Tetragonal YLuNbAsO8 from first principles

This crystal was modelled from Y2VAsO8 (I-4m2; itself a constructed crystal) by replacing 50% of the Y by Lu in an ordered pattern, then replacing V by Nb.

r2SCAN: meta-GGA DFT (our DFT code), gave the structure
HSE06: hybrid DFT (our DFT code), at the r2SCAN geometry
PBEsol: plane-wave DFT (our DFT code), relaxed for itself

Computing times, on virtual CPUs of a shared AMD EPYC server
Method | k-points | One run
r2SCAN (our DFT code) | 5×5×5 | 95 s on 1 CPU
PBEsol (our DFT code) | 5×5×5 | 49 s on 1 CPU
r2SCAN (our DFT code, second run) | 5×5×5 | 42 s on 1 CPU
TASK (VASP) | 5×5×5 | not given
HSE06 (our DFT code) | 3×3×3 | 62 s on 1 CPU
DD-RSH-CAM (our DFT code) | 3×3×3 | 98 s on 1 CPU
HSE06+BSE (VASP) | 5×5×5 | not given
One run is the wall time to compute the 12-atom cell from scratch, at fixed geometry with those k-points, plus any analysis of its bands, orbitals and charges, which differs between methods. One run of DD-RSH-CAM (our DFT code) leaves out the run for its permittivity. The time of a method with +BSE in its name includes its semilocal bands and screening, but not the run whose gap it borrows.

The crystal is tetragonal (I-4m2). Its primitive cell in POSCAR format:
YLuNbAsO8
1.0
-3.5592 3.5592 3.2171
3.5592 -3.5592 3.2171
3.5592 3.5592 -3.2171
O Nb As Lu Y
8 1 1 1 1
Direct
0.8834 0.6943 0.1891
0.3057 0.4949 0.1891
0.5051 0.6943 0.8109
0.3057 0.1166 0.8109
0.3985 0.0806 0.3179
0.9194 0.2373 0.3179
0.7627 0.0806 0.6821
0.9194 0.6015 0.6821
0.5 0.5 0
0.75 0.25 0.5
0 0 0
0.25 0.75 0.5

At 0 K, r2SCAN finds no imaginary vibration at the zone centre.

Band gap (eV): r2SCAN gives 4.70, HSE06 gives 5.84, PBEsol gives 3.98
Formation energy (eV/atom): r2SCAN gives −2.955, PBEsol gives −2.759
Volume per atom (Å³): r2SCAN gives 13.58, PBEsol gives 13.47
Mean static permittivity: r2SCAN gives 11.2, PBEsol gives 11.7
Bulk modulus (GPa): PBEsol gives 138
Harmonic-mean electron mass (m_e): r2SCAN gives 0.661, PBEsol gives 0.606

In r2SCAN the gap is nearly direct; the valence edge is mainly O p. TASK in the program VASP disagrees on the harmonic-mean electron mass, giving 1.764 m_e. The hybrid DD-RSH-CAM in our DFT code disagrees on the band gap, giving 7.61 eV.